Relaxed structures from a DFT study of an adlayer of AlF on Rh(211)

They can include metastable forms and reference structures, such as a clean host or a free molecule. Learned potentials proposed many of the starting structures, and made any amorphous part.

A slab (Al12F12Rh72), relaxed in rev-vdW-DF2 with the first 36 atoms held:
96
Lattice="10.4379 0 0 -2.0876 10.227 0 0 0 25" pbc="T T F"
Rh 9.394 0.852 6
Rh 7.307 2.557 6
Rh 5.219 4.261 6
Rh 3.131 5.966 6
Rh 1.044 7.67 6
Rh -1.044 9.375 6
Rh 3.479 0 6.778
Rh 1.392 1.704 6.778
Rh -0.696 3.409 6.778
Rh 7.654 5.114 6.778
Rh 5.567 6.818 6.778
Rh 3.479 8.523 6.778
Rh 5.915 0.852 7.556
Rh 3.827 2.557 7.556
Rh 1.74 4.261 7.556
Rh -0.348 5.966 7.556
Rh 8.002 7.67 7.556
Rh 5.915 9.375 7.556
Rh 0 0 8.334
Rh 8.35 1.704 8.334
Rh 6.263 3.409 8.334
Rh 4.175 5.114 8.334
Rh 2.088 6.818 8.334
Rh 0 8.523 8.334
Rh 2.436 0.852 9.112
Rh 0.348 2.557 9.112
Rh 8.698 4.261 9.112
Rh 6.611 5.966 9.112
Rh 4.523 7.67 9.112
Rh 2.436 9.375 9.112
Rh 6.959 0 9.89
Rh 4.871 1.704 9.89
Rh 2.783 3.409 9.89
Rh 0.696 5.114 9.89
Rh -1.392 6.818 9.89
Rh 6.959 8.523 9.89
Rh 9.389 0.843 10.618
Rh 7.298 2.552 10.622
Rh 5.21 4.25 10.617
Rh 3.128 5.956 10.622
Rh 1.035 7.663 10.618
Rh -1.053 9.363 10.625
Rh 1.39 1.69 11.438
Rh 9.731 3.399 11.423
Rh 3.472 8.51 11.423
Rh 1.378 10.222 11.438
Rh 7.633 5.118 11.451
Rh 5.576 6.798 11.451
Rh 5.922 0.847 12.205
Rh 3.829 2.559 12.215
Rh 1.733 4.268 12.205
Rh -0.35 5.965 12.205
Rh 7.988 7.653 12.233
Rh 5.914 9.372 12.205
Rh 0.01 0.002 13.006
Rh 8.357 1.708 12.98
Rh 6.259 3.429 12.984
Rh 4.195 5.114 12.984
Rh 2.089 6.825 12.98
Rh 0 8.533 13.006
Rh 2.426 0.84 13.777
Rh 0.324 2.539 13.774
Rh 8.685 4.234 13.755
Rh 4.499 7.652 13.755
Rh 2.423 9.347 13.774
Rh 6.512 5.845 14.152
Rh 6.951 0.001 14.568
Rh 4.855 1.68 14.568
Rh 2.763 3.389 14.567
Rh 0.699 5.106 14.568
Rh -1.382 6.789 14.574
Rh 6.928 8.526 14.574
Al 9.296 0.731 15.14
Al 7.197 2.439 15.101
Al 3.038 5.836 15.101
Al 0.945 7.55 15.14
Al 5.103 4.12 15.222
Al -1.177 9.213 15.153
Al 0.849 2.88 16.197
Al 9.009 4.695 16.168
Al 4.885 8.063 16.168
Al 2.65 9.931 16.197
Al 7.338 6.857 16.311
F 10.046 1.515 16.619
Al 3.635 2.322 16.64
F 7.812 3.261 16.614
F 3.721 6.602 16.614
F 1.561 8.442 16.619
F -0.695 9.805 16.669
F 4.727 3.661 17.171
F -0.191 3.958 17.284
F 3.914 9.128 17.283
F 4.096 0.802 17.539
F 2.054 2.473 17.539
F 8.121 5.692 17.463
F 6.04 7.393 17.463

A slab (Al12F12Rh72), relaxed in rev-vdW-DF2 with the first 36 atoms held:
96
Lattice="10.4379 0 0 -2.0876 10.227 0 0 0 25" pbc="T T F"
Rh 9.394 0.852 6
Rh 7.307 2.557 6
Rh 5.219 4.261 6
Rh 3.131 5.966 6
Rh 1.044 7.67 6
Rh -1.044 9.375 6
Rh 3.479 0 6.778
Rh 1.392 1.704 6.778
Rh -0.696 3.409 6.778
Rh 7.654 5.114 6.778
Rh 5.567 6.818 6.778
Rh 3.479 8.523 6.778
Rh 5.915 0.852 7.556
Rh 3.827 2.557 7.556
Rh 1.74 4.261 7.556
Rh -0.348 5.966 7.556
Rh 8.002 7.67 7.556
Rh 5.915 9.375 7.556
Rh 0 0 8.334
Rh 8.35 1.704 8.334
Rh 6.263 3.409 8.334
Rh 4.175 5.114 8.334
Rh 2.088 6.818 8.334
Rh 0 8.523 8.334
Rh 2.436 0.852 9.112
Rh 0.348 2.557 9.112
Rh 8.698 4.261 9.112
Rh 6.611 5.966 9.112
Rh 4.523 7.67 9.112
Rh 2.436 9.375 9.112
Rh 6.959 0 9.89
Rh 4.871 1.704 9.89
Rh 2.783 3.409 9.89
Rh 0.696 5.114 9.89
Rh -1.392 6.818 9.89
Rh 6.959 8.523 9.89
Rh 9.394 0.844 10.62
Rh 7.298 2.555 10.62
Rh 5.214 4.255 10.62
Rh 3.131 5.957 10.62
Rh 1.036 7.668 10.62
Rh -1.049 9.369 10.62
Rh 9.732 3.396 11.427
Rh 3.469 8.51 11.427
Rh 3.457 0.004 11.455
Rh 1.4 1.683 11.455
Rh 7.632 5.118 11.455
Rh 5.576 6.797 11.455
Rh 5.918 0.847 12.194
Rh 3.815 2.542 12.216
Rh 1.734 4.264 12.194
Rh -0.345 5.961 12.194
Rh 7.99 7.655 12.216
Rh 5.909 9.377 12.194
Rh 8.352 1.707 12.969
Rh 6.252 3.429 12.991
Rh 4.197 5.107 12.992
Rh 2.09 6.82 12.97
Rh -0.01 8.542 12.991
Rh -2.066 10.221 12.991
Rh 0.317 2.536 13.768
Rh 8.684 4.226 13.768
Rh 4.492 7.649 13.768
Rh 2.421 9.34 13.768
Rh 2.338 0.733 14.177
Rh 6.514 5.847 14.176
Rh 4.856 1.669 14.543
Rh 2.752 3.388 14.543
Rh 9.032 6.783 14.543
Rh 6.927 8.501 14.543
Rh 6.963 0.005 14.555
Rh 0.7 5.119 14.555
Al 9.306 0.725 15.111
Al 7.2 2.446 15.111
Al 3.044 5.839 15.112
Al 0.937 7.559 15.111
Al 5.088 4.101 15.229
Al -1.174 9.215 15.229
Al 0.807 2.843 16.166
Al 8.886 4.769 16.166
Al 4.983 7.956 16.166
Al 2.623 9.883 16.166
F 10.09 1.409 16.644
Al 3.581 2.255 16.59
F 7.712 3.35 16.644
F 3.827 6.522 16.645
Al 7.756 7.369 16.59
F 1.449 8.464 16.645
F 4.679 3.6 17.137
F -1.585 8.714 17.137
F -0.263 3.939 17.194
F 3.911 9.052 17.193
F 4.082 0.76 17.519
F 2.014 2.445 17.518
F 8.255 5.872 17.518
F 6.191 7.56 17.518

A slab (Al13F13Rh72), relaxed in rev-vdW-DF2 with the first 36 atoms held:
98
Lattice="10.4379 0 0 -2.0876 10.227 0 0 0 25" pbc="T T F"
Rh 9.394 0.852 6
Rh 7.307 2.557 6
Rh 5.219 4.261 6
Rh 3.131 5.966 6
Rh 1.044 7.67 6
Rh -1.044 9.375 6
Rh 3.479 0 6.778
Rh 1.392 1.704 6.778
Rh -0.696 3.409 6.778
Rh 7.654 5.114 6.778
Rh 5.567 6.818 6.778
Rh 3.479 8.523 6.778
Rh 5.915 0.852 7.556
Rh 3.827 2.557 7.556
Rh 1.74 4.261 7.556
Rh -0.348 5.966 7.556
Rh 8.002 7.67 7.556
Rh 5.915 9.375 7.556
Rh 0 0 8.334
Rh 8.35 1.704 8.334
Rh 6.263 3.409 8.334
Rh 4.175 5.114 8.334
Rh 2.088 6.818 8.334
Rh 0 8.523 8.334
Rh 2.436 0.852 9.112
Rh 0.348 2.557 9.112
Rh 8.698 4.261 9.112
Rh 6.611 5.966 9.112
Rh 4.523 7.67 9.112
Rh 2.436 9.375 9.112
Rh 6.959 0 9.89
Rh 4.871 1.704 9.89
Rh 2.783 3.409 9.89
Rh 0.696 5.114 9.89
Rh -1.392 6.818 9.89
Rh 6.959 8.523 9.89
Rh 9.384 0.847 10.615
Rh 7.3 2.548 10.614
Rh 5.214 4.249 10.618
Rh 3.127 5.956 10.604
Rh 1.036 7.666 10.612
Rh -1.049 9.368 10.61
Rh 1.388 1.695 11.427
Rh 9.722 3.407 11.449
Rh 5.569 6.806 11.439
Rh 3.474 8.517 11.423
Rh 1.387 10.224 11.445
Rh 7.65 5.103 11.468
Rh 5.9 0.85 12.237
Rh 3.828 2.55 12.241
Rh 1.744 4.257 12.194
Rh -0.356 5.948 12.214
Rh 7.99 7.666 12.209
Rh 5.914 9.383 12.209
Rh 0.012 0.011 12.967
Rh 8.349 1.701 12.978
Rh 6.263 3.392 12.963
Rh 4.172 5.125 12.955
Rh 2.103 6.826 12.956
Rh -0.001 8.537 12.976
Rh 4.512 7.676 13.744
Rh 2.431 0.845 13.79
Rh 0.352 2.529 13.759
Rh 2.413 9.352 13.815
Rh 6.543 5.916 13.902
Rh 8.627 4.147 13.979
Rh 0.728 5.062 14.549
Rh 9.02 6.794 14.534
Rh 6.926 0.008 14.583
Rh 2.804 3.431 14.591
Rh 6.925 8.558 14.591
Rh 4.824 1.678 14.863
Al 0.874 7.409 15.028
Al 9.335 0.773 15.112
Al 5.207 4.238 15.067
Al 3.081 5.931 15.111
Al -1.209 9.205 15.094
Al 7.229 2.457 15.166
Al 1.421 9.973 15.986
Al 0.916 2.915 16.207
Al 9.335 4.945 16.182
Al 7.186 6.662 16.168
Al 4.923 8.349 16.258
F -0.243 1.476 16.616
F 3.65 6.975 16.574
F 1.262 8.125 16.592
F -0.355 9.928 16.57
Al 3.832 2.826 16.824
Al 5.89 0.879 17
F 4.816 4.386 16.957
F 7.295 2.09 17.07
F -0.205 3.902 17.362
F 8.022 5.502 17.353
F 6.024 7.305 17.387
F 2.277 10.104 17.546
F 2.198 2.647 17.612
F 4.674 9.602 17.646
F 4.931 2.12 18.102

A slab (Al13F13Rh72), relaxed in rev-vdW-DF2 with the first 36 atoms held:
98
Lattice="10.4379 0 0 -2.0876 10.227 0 0 0 25" pbc="T T F"
Rh 9.394 0.852 6
Rh 7.307 2.557 6
Rh 5.219 4.261 6
Rh 3.131 5.966 6
Rh 1.044 7.67 6
Rh -1.044 9.375 6
Rh 3.479 0 6.778
Rh 1.392 1.704 6.778
Rh -0.696 3.409 6.778
Rh 7.654 5.114 6.778
Rh 5.567 6.818 6.778
Rh 3.479 8.523 6.778
Rh 5.915 0.852 7.556
Rh 3.827 2.557 7.556
Rh 1.74 4.261 7.556
Rh -0.348 5.966 7.556
Rh 8.002 7.67 7.556
Rh 5.915 9.375 7.556
Rh 0 0 8.334
Rh 8.35 1.704 8.334
Rh 6.263 3.409 8.334
Rh 4.175 5.114 8.334
Rh 2.088 6.818 8.334
Rh 0 8.523 8.334
Rh 2.436 0.852 9.112
Rh 0.348 2.557 9.112
Rh 8.698 4.261 9.112
Rh 6.611 5.966 9.112
Rh 4.523 7.67 9.112
Rh 2.436 9.375 9.112
Rh 6.959 0 9.89
Rh 4.871 1.704 9.89
Rh 2.783 3.409 9.89
Rh 0.696 5.114 9.89
Rh -1.392 6.818 9.89
Rh 6.959 8.523 9.89
Rh 9.384 0.848 10.617
Rh 7.3 2.548 10.619
Rh 5.212 4.249 10.618
Rh 3.121 5.944 10.622
Rh 1.03 7.652 10.614
Rh -1.057 9.367 10.608
Rh 1.376 1.704 11.426
Rh 7.653 5.099 11.438
Rh 5.56 6.799 11.423
Rh 3.469 8.508 11.408
Rh 1.385 10.22 11.402
Rh 9.736 3.407 11.457
Rh 5.915 0.861 12.199
Rh 3.821 2.562 12.226
Rh 8.007 7.659 12.211
Rh 5.919 9.375 12.203
Rh 1.728 4.246 12.279
Rh -0.35 5.964 12.257
Rh 0.003 0.012 12.981
Rh 8.348 1.72 13.007
Rh 6.273 3.418 12.996
Rh 4.176 5.096 12.991
Rh 2.083 6.803 12.968
Rh -0.001 8.535 12.952
Rh 2.41 0.837 13.715
Rh 4.508 7.642 13.727
Rh 2.412 9.36 13.713
Rh 0.323 2.554 13.821
Rh 8.713 4.274 13.8
Rh 6.606 5.933 13.79
Rh 6.936 8.469 14.536
Rh 4.846 1.666 14.563
Rh 4.806 10.152 14.567
Rh -1.378 6.886 14.671
Rh 2.746 3.402 14.826
Rh 0.65 5.133 15.03
Al 9.194 0.579 15.064
Al 7.138 2.355 15.107
Al 5.097 4.101 15.135
Al 3.069 5.901 15.067
Al 1.025 7.64 15.05
Al -1.134 9.303 15.12
Al 2.744 1.353 16.097
Al -0.607 3.158 16.06
Al 7.121 6.14 16.196
Al 5.007 8.126 16.198
Al 2.888 9.943 16.242
F 3.799 6.706 16.538
F 1.691 8.503 16.522
F 1.539 0.013 16.617
F 9.7 1.328 16.601
F 8.028 3.072 16.562
F 5.903 4.775 16.631
Al -0.576 6.188 16.874
Al 1.846 4.141 16.976
F 6.177 7.283 17.298
F 3.899 0.685 17.376
F 4.045 9.13 17.41
F 8.25 5.624 17.535
F 0.318 3.321 17.646
F 2.703 4.509 18.349
F 0.124 6.792 18.258

A slab (Al13F13Rh72), relaxed in rev-vdW-DF2 with the first 36 atoms held:
98
Lattice="10.4379 0 0 -2.0876 10.227 0 0 0 25" pbc="T T F"
Rh 9.394 0.852 6
Rh 7.307 2.557 6
Rh 5.219 4.261 6
Rh 3.131 5.966 6
Rh 1.044 7.67 6
Rh -1.044 9.375 6
Rh 3.479 0 6.778
Rh 1.392 1.704 6.778
Rh -0.696 3.409 6.778
Rh 7.654 5.114 6.778
Rh 5.567 6.818 6.778
Rh 3.479 8.523 6.778
Rh 5.915 0.852 7.556
Rh 3.827 2.557 7.556
Rh 1.74 4.261 7.556
Rh -0.348 5.966 7.556
Rh 8.002 7.67 7.556
Rh 5.915 9.375 7.556
Rh 0 0 8.334
Rh 8.35 1.704 8.334
Rh 6.263 3.409 8.334
Rh 4.175 5.114 8.334
Rh 2.088 6.818 8.334
Rh 0 8.523 8.334
Rh 2.436 0.852 9.112
Rh 0.348 2.557 9.112
Rh 8.698 4.261 9.112
Rh 6.611 5.966 9.112
Rh 4.523 7.67 9.112
Rh 2.436 9.375 9.112
Rh 6.959 0 9.89
Rh 4.871 1.704 9.89
Rh 2.783 3.409 9.89
Rh 0.696 5.114 9.89
Rh -1.392 6.818 9.89
Rh 6.959 8.523 9.89
Rh 9.384 0.843 10.614
Rh 7.295 2.542 10.628
Rh 5.209 4.248 10.611
Rh 3.126 5.957 10.609
Rh 1.036 7.666 10.609
Rh -1.05 9.368 10.617
Rh 1.393 1.693 11.432
Rh 9.732 3.393 11.423
Rh 7.632 5.114 11.441
Rh 5.576 6.801 11.432
Rh 3.468 8.522 11.419
Rh 1.389 10.223 11.448
Rh 3.835 2.552 12.241
Rh 1.742 4.253 12.201
Rh -0.35 5.963 12.192
Rh 7.986 7.67 12.216
Rh 5.909 9.383 12.222
Rh 5.907 0.836 12.281
Rh 0.009 0.018 12.979
Rh 8.351 1.688 12.992
Rh 6.254 3.408 12.967
Rh 4.182 5.12 12.96
Rh 2.095 6.822 12.963
Rh -0.003 8.532 12.987
Rh 8.682 4.231 13.737
Rh 4.512 7.675 13.696
Rh 2.45 0.849 13.772
Rh 0.329 2.515 13.784
Rh 2.416 9.346 13.82
Rh 6.534 5.902 14.009
Rh 0.674 5.042 14.537
Rh 9.014 6.772 14.54
Rh 2.778 3.415 14.59
Rh 6.963 8.561 14.571
Rh 6.92 0.004 14.833
Rh 4.811 1.673 14.941
Al 0.857 7.387 15.042
Al 7.222 2.493 15.061
Al 5.163 4.219 15.1
Al 3.029 5.871 15.077
Al -1.167 9.229 15.095
Al 9.301 0.754 15.18
Al 1.557 9.902 16.05
Al 4.843 8.133 16.069
Al 0.923 2.906 16.226
Al 9.065 4.721 16.168
Al 7.253 6.815 16.252
F -0.221 1.467 16.643
F 7.863 3.307 16.585
F 3.59 6.828 16.57
F 1.272 8.078 16.616
F -0.247 9.954 16.552
Al 3.796 2.812 16.856
F 4.783 4.372 16.97
Al 5.932 0.868 17.124
F -0.165 3.957 17.302
F 8.097 5.717 17.422
F 5.94 7.381 17.382
F 2.161 2.657 17.634
F 2.528 9.901 17.592
F 4.83 2.103 18.128
F 7.156 0.715 18.252

A slab (Al13F13Rh72), relaxed in rev-vdW-DF2 with the first 36 atoms held:
98
Lattice="10.4379 0 0 -2.0876 10.227 0 0 0 25" pbc="T T F"
Rh 9.394 0.852 6
Rh 7.307 2.557 6
Rh 5.219 4.261 6
Rh 3.131 5.966 6
Rh 1.044 7.67 6
Rh -1.044 9.375 6
Rh 3.479 0 6.778
Rh 1.392 1.704 6.778
Rh -0.696 3.409 6.778
Rh 7.654 5.114 6.778
Rh 5.567 6.818 6.778
Rh 3.479 8.523 6.778
Rh 5.915 0.852 7.556
Rh 3.827 2.557 7.556
Rh 1.74 4.261 7.556
Rh -0.348 5.966 7.556
Rh 8.002 7.67 7.556
Rh 5.915 9.375 7.556
Rh 0 0 8.334
Rh 8.35 1.704 8.334
Rh 6.263 3.409 8.334
Rh 4.175 5.114 8.334
Rh 2.088 6.818 8.334
Rh 0 8.523 8.334
Rh 2.436 0.852 9.112
Rh 0.348 2.557 9.112
Rh 8.698 4.261 9.112
Rh 6.611 5.966 9.112
Rh 4.523 7.67 9.112
Rh 2.436 9.375 9.112
Rh 6.959 0 9.89
Rh 4.871 1.704 9.89
Rh 2.783 3.409 9.89
Rh 0.696 5.114 9.89
Rh -1.392 6.818 9.89
Rh 6.959 8.523 9.89
Rh 9.376 0.837 10.613
Rh 7.294 2.546 10.617
Rh 5.205 4.257 10.619
Rh 3.124 5.954 10.628
Rh 1.039 7.653 10.616
Rh -1.053 9.357 10.615
Rh 1.388 1.689 11.4
Rh 9.737 3.397 11.4
Rh 7.633 5.115 11.419
Rh 3.474 8.503 11.439
Rh 1.397 10.215 11.412
Rh 5.56 6.811 11.463
Rh 5.924 0.839 12.227
Rh 3.837 2.561 12.202
Rh 1.729 4.268 12.223
Rh -0.352 5.966 12.235
Rh 7.993 7.669 12.251
Rh 5.915 9.363 12.255
Rh 10.426 -0.001 12.967
Rh 8.344 1.706 12.981
Rh 6.256 3.422 12.989
Rh 4.175 5.125 13.023
Rh 2.09 6.813 13.018
Rh 0.03 8.527 12.951
Rh 2.431 0.825 13.708
Rh 0.319 2.526 13.692
Rh 8.659 4.246 13.678
Rh 6.604 5.961 13.846
Rh 4.54 7.674 13.817
Rh 2.441 9.347 13.776
Rh 4.854 1.653 14.574
Rh 2.731 3.327 14.552
Rh -1.367 6.903 14.606
Rh 4.89 10.224 14.694
Rh 0.565 5.046 14.785
Rh 6.961 8.52 14.98
Al -1.077 9.373 15.044
Al 9.336 0.795 15.114
Al 7.186 2.426 15.121
Al 5.04 4.021 15.109
Al 2.877 5.71 15.103
Al 0.958 7.542 15.137
Al 8.789 4.852 16.024
Al 5.452 6.698 16.02
Al 0.746 3.094 16.145
Al 2.896 1.404 16.225
Al 2.91 9.719 16.229
F -0.401 10.204 16.516
F 9.966 1.764 16.573
F 7.818 3.356 16.591
F 5.566 4.92 16.617
F 3.662 6.441 16.558
F 1.688 8.325 16.613
Al 8.266 7.497 16.858
Al 5.706 9.338 17.012
F 4.016 0.587 17.366
F 1.87 2.389 17.412
F 8.198 5.758 17.487
F 5.799 7.484 17.637
F 3.968 9.243 17.598
F 8.491 0.039 18.202
F -1.579 8.257 18.207

A slab (Al14F14Rh72), relaxed in rev-vdW-DF2 with the first 36 atoms held:
100
Lattice="10.4379 0 0 -2.0876 10.227 0 0 0 25" pbc="T T F"
Rh 9.394 0.852 6
Rh 7.307 2.557 6
Rh 5.219 4.261 6
Rh 3.131 5.966 6
Rh 1.044 7.67 6
Rh -1.044 9.375 6
Rh 3.479 0 6.778
Rh 1.392 1.704 6.778
Rh -0.696 3.409 6.778
Rh 7.654 5.114 6.778
Rh 5.567 6.818 6.778
Rh 3.479 8.523 6.778
Rh 5.915 0.852 7.556
Rh 3.827 2.557 7.556
Rh 1.74 4.261 7.556
Rh -0.348 5.966 7.556
Rh 8.002 7.67 7.556
Rh 5.915 9.375 7.556
Rh 0 0 8.334
Rh 8.35 1.704 8.334
Rh 6.263 3.409 8.334
Rh 4.175 5.114 8.334
Rh 2.088 6.818 8.334
Rh 0 8.523 8.334
Rh 2.436 0.852 9.112
Rh 0.348 2.557 9.112
Rh 8.698 4.261 9.112
Rh 6.611 5.966 9.112
Rh 4.523 7.67 9.112
Rh 2.436 9.375 9.112
Rh 6.959 0 9.89
Rh 4.871 1.704 9.89
Rh 2.783 3.409 9.89
Rh 0.696 5.114 9.89
Rh -1.392 6.818 9.89
Rh 6.959 8.523 9.89
Rh 9.387 0.845 10.615
Rh 7.297 2.546 10.628
Rh 5.211 4.245 10.614
Rh 3.123 5.945 10.613
Rh 1.034 7.667 10.599
Rh -1.054 9.376 10.612
Rh 3.471 0.006 11.423
Rh 9.737 3.39 11.427
Rh 7.63 5.114 11.442
Rh 5.571 6.795 11.433
Rh 3.478 8.521 11.398
Rh 1.397 1.696 11.451
Rh 1.74 4.255 12.248
Rh -0.349 5.959 12.189
Rh 7.988 7.669 12.206
Rh 5.909 9.387 12.208
Rh 5.911 0.846 12.257
Rh 3.824 2.537 12.286
Rh 2.092 6.83 12.926
Rh -0.005 8.537 12.949
Rh 10.432 0.025 12.998
Rh 8.35 1.688 13.009
Rh 6.252 3.399 12.973
Rh 4.178 5.091 12.967
Rh 0.35 2.556 13.748
Rh 8.701 4.24 13.739
Rh 4.501 7.675 13.694
Rh 2.419 9.356 13.707
Rh 2.437 0.824 13.855
Rh 6.537 5.889 13.983
Rh 9.031 6.779 14.517
Rh 6.925 8.512 14.539
Rh 0.692 5.144 14.633
Rh 2.726 3.397 14.853
Rh 4.84 1.721 15.049
Al 3.101 5.946 15.011
Al 0.903 7.518 15.036
Rh 4.759 10.169 14.985
Al 7.237 2.481 15.054
Al 5.169 4.207 15.125
Al -1.209 9.143 15.057
Al 9.213 0.675 15.16
Al 2.364 9.733 16.047
Al 1.648 1.413 16.076
Al 4.959 8.04 16.095
Al 9.173 4.621 16.183
Al 7.319 6.735 16.224
F -0.191 1.454 16.503
F 8.029 3.213 16.588
F 3.642 6.805 16.602
F 1.38 8.285 16.629
F -0.703 9.84 16.649
Al 1.475 4.331 16.713
F 5.08 4.406 16.964
Al 3.874 2.941 17.129
Al 6.146 1.063 17.316
F 8.152 5.635 17.383
F 6.039 7.297 17.404
F -0.076 4.149 17.6
F 2.512 1.682 17.651
F 2.906 9.927 17.784
F 2.687 4.161 18.035
F 7.452 0.99 18.348
F 5.045 2.237 18.293

A slab (Al14F14Rh72), relaxed in rev-vdW-DF2 with the first 36 atoms held:
100
Lattice="10.4379 0 0 -2.0876 10.227 0 0 0 25" pbc="T T F"
Rh 9.394 0.852 6
Rh 7.307 2.557 6
Rh 5.219 4.261 6
Rh 3.131 5.966 6
Rh 1.044 7.67 6
Rh -1.044 9.375 6
Rh 3.479 0 6.778
Rh 1.392 1.704 6.778
Rh -0.696 3.409 6.778
Rh 7.654 5.114 6.778
Rh 5.567 6.818 6.778
Rh 3.479 8.523 6.778
Rh 5.915 0.852 7.556
Rh 3.827 2.557 7.556
Rh 1.74 4.261 7.556
Rh -0.348 5.966 7.556
Rh 8.002 7.67 7.556
Rh 5.915 9.375 7.556
Rh 0 0 8.334
Rh 8.35 1.704 8.334
Rh 6.263 3.409 8.334
Rh 4.175 5.114 8.334
Rh 2.088 6.818 8.334
Rh 0 8.523 8.334
Rh 2.436 0.852 9.112
Rh 0.348 2.557 9.112
Rh 8.698 4.261 9.112
Rh 6.611 5.966 9.112
Rh 4.523 7.67 9.112
Rh 2.436 9.375 9.112
Rh 6.959 0 9.89
Rh 4.871 1.704 9.89
Rh 2.783 3.409 9.89
Rh 0.696 5.114 9.89
Rh -1.392 6.818 9.89
Rh 6.959 8.523 9.89
Rh 9.385 0.851 10.607
Rh 7.3 2.548 10.62
Rh 5.217 4.247 10.603
Rh 3.129 5.965 10.604
Rh 1.038 7.67 10.6
Rh -1.046 9.371 10.613
Rh 1.385 1.698 11.448
Rh 5.588 6.796 11.42
Rh 3.473 8.528 11.433
Rh 1.4 10.219 11.449
Rh 9.742 3.399 11.463
Rh 7.641 5.11 11.47
Rh 3.837 2.545 12.216
Rh 1.733 4.25 12.199
Rh -0.361 5.959 12.189
Rh 7.99 7.674 12.219
Rh 5.903 9.385 12.219
Rh 5.896 0.826 12.296
Rh 4.197 5.12 12.927
Rh 2.08 6.831 12.937
Rh 0.001 0.007 12.954
Rh 8.344 1.695 12.956
Rh 6.25 3.4 12.964
Rh 0.018 8.529 12.963
Rh 4.53 7.647 13.697
Rh 2.466 0.828 13.754
Rh 0.317 2.468 13.945
Rh 8.637 4.195 13.863
Rh 6.564 5.947 13.981
Rh 2.413 9.277 14.009
Rh 2.806 3.401 14.534
Rh 0.669 5.089 14.522
Rh 9.031 6.841 14.542
Rh 6.924 8.582 14.607
Rh 6.965 0.056 14.851
Rh 4.803 1.7 14.879
Al 2.974 5.783 14.981
Al 9.359 0.846 15.12
Al 7.248 2.54 15.092
Al 5.197 4.274 15.065
Al 0.874 7.452 15.117
Al -1.156 9.292 15.054
Al 3.938 8.249 15.906
Al 9.2 4.898 16.12
Al 1.474 10.039 16.106
Al 1.014 3.253 16.184
Al 7.408 6.984 16.334
F 3.215 6.652 16.553
F -0.332 10.102 16.565
F 1.116 8.18 16.743
Al 3.802 2.883 16.806
F 7.196 2.641 16.948
F 4.79 4.436 16.924
F 9.511 0.602 17.007
Al 6.129 9.505 17.01
Al 5.994 1.137 17.072
F -0.379 3.757 17.306
F 8.012 5.58 17.377
F 4.796 8.254 17.483
F 2.179 2.907 17.649
F 2.576 10.045 17.562
F 7.228 8.182 17.76
F 4.864 2.201 18.134
F 7.227 0.367 18.179

A slab (Al14F14Rh72), relaxed in rev-vdW-DF2 with the first 36 atoms held:
100
Lattice="10.4379 0 0 -2.0876 10.227 0 0 0 25" pbc="T T F"
Rh 9.394 0.852 6
Rh 7.307 2.557 6
Rh 5.219 4.261 6
Rh 3.131 5.966 6
Rh 1.044 7.67 6
Rh -1.044 9.375 6
Rh 3.479 0 6.778
Rh 1.392 1.704 6.778
Rh -0.696 3.409 6.778
Rh 7.654 5.114 6.778
Rh 5.567 6.818 6.778
Rh 3.479 8.523 6.778
Rh 5.915 0.852 7.556
Rh 3.827 2.557 7.556
Rh 1.74 4.261 7.556
Rh -0.348 5.966 7.556
Rh 8.002 7.67 7.556
Rh 5.915 9.375 7.556
Rh 0 0 8.334
Rh 8.35 1.704 8.334
Rh 6.263 3.409 8.334
Rh 4.175 5.114 8.334
Rh 2.088 6.818 8.334
Rh 0 8.523 8.334
Rh 2.436 0.852 9.112
Rh 0.348 2.557 9.112
Rh 8.698 4.261 9.112
Rh 6.611 5.966 9.112
Rh 4.523 7.67 9.112
Rh 2.436 9.375 9.112
Rh 6.959 0 9.89
Rh 4.871 1.704 9.89
Rh 2.783 3.409 9.89
Rh 0.696 5.114 9.89
Rh -1.392 6.818 9.89
Rh 6.959 8.523 9.89
Rh 9.386 0.847 10.608
Rh 7.304 2.546 10.618
Rh 5.219 4.25 10.599
Rh 3.128 5.963 10.604
Rh 1.043 7.668 10.601
Rh -1.045 9.374 10.61
Rh 1.373 1.706 11.44
Rh 5.572 6.809 11.44
Rh 3.478 8.521 11.441
Rh 1.397 10.223 11.446
Rh 9.74 3.392 11.472
Rh 7.646 5.117 11.459
Rh 3.834 2.542 12.214
Rh 1.732 4.248 12.202
Rh -0.363 5.959 12.19
Rh 7.996 7.674 12.212
Rh 5.897 9.384 12.219
Rh 5.897 0.833 12.285
Rh 6.262 3.405 12.936
Rh 4.197 5.121 12.929
Rh 0.01 8.525 12.944
Rh 0 0.007 12.954
Rh 8.347 1.683 12.969
Rh 2.084 6.832 12.95
Rh 2.428 0.825 13.755
Rh 4.511 7.68 13.777
Rh 8.632 4.202 13.856
Rh 6.577 5.969 13.923
Rh 2.394 9.311 13.946
Rh 0.288 2.445 14.007
Rh 2.798 3.373 14.544
Rh 0.661 5.073 14.518
Rh -1.393 6.848 14.565
Rh 6.935 8.581 14.563
Rh 4.872 1.779 14.799
Rh 4.84 10.214 14.875
Al 5.257 4.304 15.038
Al 2.973 5.718 14.957
Al 7.287 2.514 15.075
Al 0.892 7.448 15.1
Al -1.13 9.272 15.069
Al 9.343 0.781 15.166
Al 3.501 0.097 15.935
Al 3.549 8.247 16.021
Al 9.195 4.896 16.123
Al 1.025 3.284 16.217
Al 7.288 6.899 16.261
F 3.476 6.412 16.511
F -0.217 9.844 16.645
F 1.653 7.925 16.69
Al 3.836 2.957 16.787
F 7.239 2.623 16.927
F 4.941 4.417 16.893
F 9.448 0.456 17.042
Al 5.979 1.171 17.043
Al 5.96 9.437 16.998
F -0.37 3.792 17.334
F 7.944 5.53 17.332
F 4.518 8.334 17.526
F 2.442 10.151 17.45
F 2.226 2.992 17.669
F 6.965 8.032 17.705
F 4.877 2.24 18.111
F 7.145 0.377 18.184
